Relaxed structures: Ibam Ba2ZnSb2(110) on R-3m RbTbSe2(10-14)

3 cells of Ba2ZnSb2(110) on 4 of RbTbSe2(10-14), with [1-11] along [1-210]; the film is strained by −2.2% and −3.7% in the plane and +2.6% along its normal. The learned potential PET-MAD placed the film on the substrate, for up to three pairs of terminations. DFT then relaxed up to 6 Å on each side of the interface, with the rest of the substrate held and the rest of the film rigid, and the same atoms of each slab alone.

The interface (48 Ba, 24 Rb, 48 Sb, 48 Se, 24 Tb and 24 Zn atoms), relaxed in r2SCAN+rVV10:
216
Lattice="8.4301 0 0 0 18.5577 0 0 0 57.6" pbc="T T F"
Se 0.002 2.417 7.012
Se 4.217 2.417 7.012
Rb 2.113 8.933 7.006
Rb 6.328 8.933 7.006
Se 0.002 11.695 7.012
Se 4.217 11.695 7.012
Rb 2.113 18.212 7.006
Rb 6.328 18.212 7.006
Tb 2.106 4.225 7.492
Tb 6.321 4.225 7.492
Se 0 6.226 7.457
Se 4.215 6.226 7.457
Tb 2.106 13.504 7.492
Tb 6.321 13.504 7.492
Se 0 15.505 7.457
Se 4.215 15.505 7.457
Se 2.107 4.298 10.248
Se 6.322 4.298 10.248
Se 2.107 13.577 10.248
Se 6.322 13.577 10.248
Rb 0.001 1.586 10.321
Rb 4.216 1.586 10.321
Tb 4.213 6.304 10.338
Tb 8.428 6.304 10.338
Rb 0.001 10.864 10.321
Rb 4.216 10.864 10.321
Tb 4.213 15.583 10.338
Tb 8.428 15.583 10.338
Se 2.106 8.229 10.549
Se 6.321 8.229 10.549
Se 2.106 17.508 10.549
Se 6.321 17.508 10.549
Se 0 6.203 13.245
Se 4.215 6.203 13.245
Se 0 15.482 13.245
Se 4.215 15.482 13.245
Rb 2.108 3.535 13.46
Rb 6.323 3.535 13.46
Tb 2.108 8.174 13.46
Tb 6.323 8.174 13.46
Rb 2.108 12.813 13.46
Rb 6.323 12.813 13.46
Tb 2.108 17.453 13.46
Tb 6.323 17.453 13.46
Se 0 0.866 13.675
Se 4.215 0.866 13.675
Se 0 10.144 13.675
Se 4.215 10.144 13.675
Se 2.108 8.118 16.352
Se 6.323 8.118 16.352
Se 2.108 17.397 16.352
Se 6.323 17.397 16.352
Tb 0 0.81 16.567
Tb 4.215 0.81 16.567
Rb 0 5.449 16.567
Rb 4.215 5.449 16.567
Tb 0 10.089 16.567
Tb 4.215 10.089 16.567
Rb 0 14.728 16.567
Rb 4.215 14.728 16.567
Se 2.108 2.78 16.783
Se 6.323 2.78 16.783
Se 2.108 12.059 16.783
Se 6.323 12.059 16.783
Se 4.218 0.742 19.456
Se 0.018 0.763 19.502
Se 0.003 9.997 19.458
Se 4.187 9.988 19.47
Rb 6.311 7.351 19.628
Tb 2.109 11.936 19.647
Tb 6.289 11.894 19.64
Rb 2.058 16.64 19.593
Rb 6.36 16.68 19.611
Tb 6.322 2.697 19.714
Se 4.218 13.948 19.652
Se 8.387 13.899 19.713
Tb 2.138 2.71 19.76
Se 0.023 4.658 20.004
Se 4.232 4.69 19.992
Rb 2.122 7.363 19.954
Tb 4.243 14.047 22.346
Tb 8.313 13.961 22.436
Se 2.147 12.081 22.538
Se 6.285 2.582 22.629
Se 6.208 11.997 22.553
Se 2.209 2.701 22.689
Rb 4.084 18.319 22.681
Tb 8.4 4.557 22.837
Se 6.423 6.684 22.808
Rb 0.04 9.562 22.772
Se 2.023 15.742 22.819
Tb 4.338 4.758 22.892
Se 6.315 15.853 22.851
Rb 0.098 18.524 23.014
Se 2.05 6.431 23.637
Rb 4.026 9.408 23.799
Ba 4.724 1.621 25.613
Ba 7.788 7.581 25.637
Ba 2.103 13.916 25.653
Sb 6.129 4.619 26.076
Sb 0.709 10.762 26.234
Sb 3.423 17.091 26.281
Ba 3.076 6.045 26.973
Ba 6.074 12.204 27.062
Ba 0.381 18.397 27.346
Sb 5.144 8.885 27.452
Sb 7.994 15.02 27.533
Sb 2.285 2.717 27.634
Zn 6.155 6.494 28.215
Zn 7.683 9.588 28.245
Zn 3.449 0.318 28.308
Zn 4.821 3.477 28.27
Zn 0.677 12.633 28.284
Zn 2.082 15.787 28.297
Sb 6.007 1.071 28.92
Sb 0.357 7.165 28.921
Sb 3.264 13.373 28.903
Ba 7.946 3.89 29.341
Ba 2.398 10.004 29.291
Ba 5.205 16.241 29.261
Sb 4.838 5.305 30.272
Sb 7.685 11.435 30.281
Sb 2.073 17.623 30.342
Ba 3.455 2.177 31.068
Ba 6.265 8.363 31.068
Ba 0.645 14.548 31.068
Ba 7.659 0.3 31.972
Ba 2.038 6.486 31.972
Ba 4.848 12.672 31.972
Sb 0.628 3.402 32.76
Sb 3.438 9.588 32.76
Sb 6.248 15.774 32.76
Ba 5.967 4.793 33.711
Ba 0.347 10.979 33.711
Ba 3.157 17.165 33.711
Sb 5.162 1.406 34.154
Sb 7.972 7.592 34.154
Sb 2.352 13.778 34.154
Zn 7.699 2.159 34.814
Zn 0.682 5.223 34.824
Zn 2.079 8.345 34.814
Zn 3.492 11.409 34.824
Zn 4.889 14.531 34.814
Zn 6.302 17.595 34.824
Sb 3.219 5.982 35.48
Sb 6.029 12.168 35.48
Sb 0.409 18.354 35.48
Ba 2.412 2.592 35.929
Ba 5.222 8.778 35.929
Ba 8.032 14.964 35.929
Sb 7.753 3.986 36.878
Sb 2.132 10.171 36.878
Sb 4.942 16.357 36.878
Ba 6.34 0.907 37.661
Ba 0.72 7.093 37.661
Ba 3.53 13.278 37.661
Ba 4.923 5.216 38.565
Ba 7.733 11.401 38.565
Ba 2.113 17.587 38.565
Sb 3.513 2.132 39.352
Sb 6.323 8.318 39.352
Sb 0.703 14.504 39.352
Ba 0.421 3.523 40.304
Ba 3.231 9.709 40.304
Ba 6.042 15.895 40.304
Sb 8.047 0.136 40.747
Sb 2.427 6.322 40.747
Sb 5.237 12.508 40.747
Zn 2.154 0.889 41.407
Zn 3.567 3.953 41.417
Zn 4.964 7.075 41.407
Zn 6.377 10.139 41.417
Zn 7.774 13.261 41.407
Zn 0.757 16.325 41.417
Sb 6.104 4.712 42.073
Sb 0.484 10.898 42.073
Sb 3.294 17.084 42.073
Ba 5.297 1.322 42.522
Ba 8.107 7.508 42.522
Ba 2.487 13.694 42.522
Sb 2.207 2.716 43.471
Sb 5.017 8.901 43.471
Sb 7.827 15.087 43.471
Ba 3.604 5.822 44.254
Ba 6.415 12.008 44.254
Ba 0.794 18.194 44.254
Ba 7.808 3.946 45.158
Ba 2.188 10.131 45.158
Ba 4.998 16.317 45.158
Sb 6.39 0.857 45.926
Sb 0.77 7.043 45.926
Sb 3.58 13.229 45.926
Ba 3.232 2.285 46.917
Ba 6.042 8.471 46.917
Ba 0.422 14.657 46.917
Sb 5.25 5.106 47.33
Sb 8.06 11.292 47.33
Sb 2.44 17.478 47.33
Zn 6.369 2.686 47.934
Zn 7.81 5.858 47.938
Zn 0.749 8.872 47.934
Zn 2.19 12.043 47.938
Zn 3.559 15.058 47.934
Zn 5 18.229 47.938
Sb 0.475 3.452 48.651
Sb 3.285 9.638 48.651
Sb 6.095 15.824 48.651
Ba 8.071 0.1 49.036
Ba 2.451 6.286 49.036
Ba 5.261 12.472 49.036
Sb 5.008 1.494 50.007
Sb 7.818 7.68 50.007
Sb 2.198 13.866 50.007
Ba 6.47 4.558 50.607
Ba 0.849 10.744 50.607
Ba 3.659 16.93 50.607

The strained slab of Ibam Ba2ZnSb2(110) alone (48 Ba, 48 Sb and 24 Zn atoms), relaxed in r2SCAN+rVV10:
120
Lattice="8.4301 0 0 0 18.5577 0 0 0 38.4" pbc="T T F"
Ba 4.796 1.556 6.712
Ba 7.609 7.742 6.713
Ba 1.986 13.929 6.712
Sb 6.253 4.622 7.307
Sb 0.632 10.809 7.307
Sb 3.441 16.995 7.306
Ba 3.196 6.01 8.275
Ba 6.005 12.196 8.275
Ba 0.384 18.382 8.275
Sb 2.338 2.671 8.653
Sb 5.149 8.856 8.653
Sb 7.957 15.042 8.655
Zn 3.441 0.272 9.361
Zn 4.876 3.427 9.366
Zn 6.253 6.457 9.361
Zn 7.686 9.613 9.367
Zn 0.632 12.643 9.362
Zn 2.065 15.799 9.366
Sb 6.016 1.012 9.98
Sb 0.397 7.198 9.98
Sb 3.206 13.384 9.979
Ba 7.997 3.85 10.382
Ba 2.377 10.036 10.382
Ba 5.186 16.223 10.382
Sb 4.865 5.262 11.394
Sb 7.675 11.448 11.394
Sb 2.054 17.634 11.394
Ba 3.444 2.173 12.154
Ba 6.254 8.358 12.154
Ba 0.634 14.544 12.154
Ba 7.648 0.296 13.058
Ba 2.027 6.482 13.058
Ba 4.838 12.668 13.058
Sb 0.617 3.398 13.845
Sb 3.427 9.584 13.845
Sb 6.237 15.77 13.845
Ba 5.956 4.789 14.796
Ba 0.336 10.975 14.796
Ba 3.146 17.161 14.796
Sb 5.151 1.402 15.239
Sb 7.961 7.588 15.239
Sb 2.341 13.774 15.239
Zn 7.688 2.155 15.899
Zn 0.671 5.219 15.909
Zn 2.068 8.341 15.899
Zn 3.481 11.405 15.909
Zn 4.878 14.527 15.899
Zn 6.291 17.591 15.909
Sb 3.208 5.978 16.565
Sb 6.018 12.164 16.565
Sb 0.398 18.35 16.565
Ba 2.401 2.588 17.014
Ba 5.211 8.774 17.014
Ba 8.021 14.96 17.014
Sb 7.742 3.982 17.963
Sb 2.122 10.167 17.963
Sb 4.932 16.353 17.963
Ba 6.329 0.902 18.747
Ba 0.709 7.088 18.747
Ba 3.519 13.274 18.747
Ba 4.912 5.212 19.651
Ba 7.723 11.397 19.651
Ba 2.102 17.583 19.651
Sb 3.502 2.128 20.438
Sb 6.312 8.314 20.438
Sb 0.692 14.5 20.438
Ba 0.411 3.519 21.389
Ba 3.221 9.705 21.389
Ba 6.031 15.891 21.389
Sb 8.036 0.132 21.832
Sb 2.416 6.318 21.832
Sb 5.226 12.504 21.832
Zn 2.143 0.885 22.493
Zn 3.556 3.949 22.502
Zn 4.953 7.071 22.493
Zn 6.366 10.135 22.502
Zn 7.763 13.257 22.493
Zn 0.746 16.321 22.502
Sb 6.093 4.708 23.158
Sb 0.473 10.894 23.158
Sb 3.283 17.079 23.158
Ba 5.286 1.318 23.607
Ba 8.096 7.504 23.607
Ba 2.476 13.69 23.607
Sb 2.196 2.711 24.556
Sb 5.006 8.897 24.556
Sb 7.816 15.083 24.556
Ba 3.594 5.818 25.34
Ba 6.404 12.004 25.34
Ba 0.783 18.19 25.34
Ba 7.797 3.941 26.244
Ba 2.177 10.127 26.244
Ba 4.987 16.313 26.244
Sb 6.379 0.853 27.012
Sb 0.759 7.039 27.012
Sb 3.569 13.225 27.012
Ba 3.221 2.281 28.002
Ba 6.031 8.467 28.002
Ba 0.411 14.653 28.002
Sb 5.239 5.102 28.415
Sb 8.049 11.288 28.415
Sb 2.429 17.474 28.415
Zn 6.358 2.682 29.019
Zn 7.799 5.854 29.024
Zn 0.738 8.868 29.019
Zn 2.179 12.039 29.024
Zn 3.548 15.054 29.019
Zn 4.989 18.225 29.024
Sb 0.464 3.448 29.737
Sb 3.274 9.634 29.737
Sb 6.084 15.82 29.737
Ba 8.06 0.096 30.121
Ba 2.44 6.282 30.121
Ba 5.25 12.468 30.121
Sb 4.997 1.49 31.092
Sb 7.807 7.676 31.092
Sb 2.187 13.862 31.092
Ba 6.459 4.554 31.692
Ba 0.839 10.74 31.692
Ba 3.649 16.926 31.692
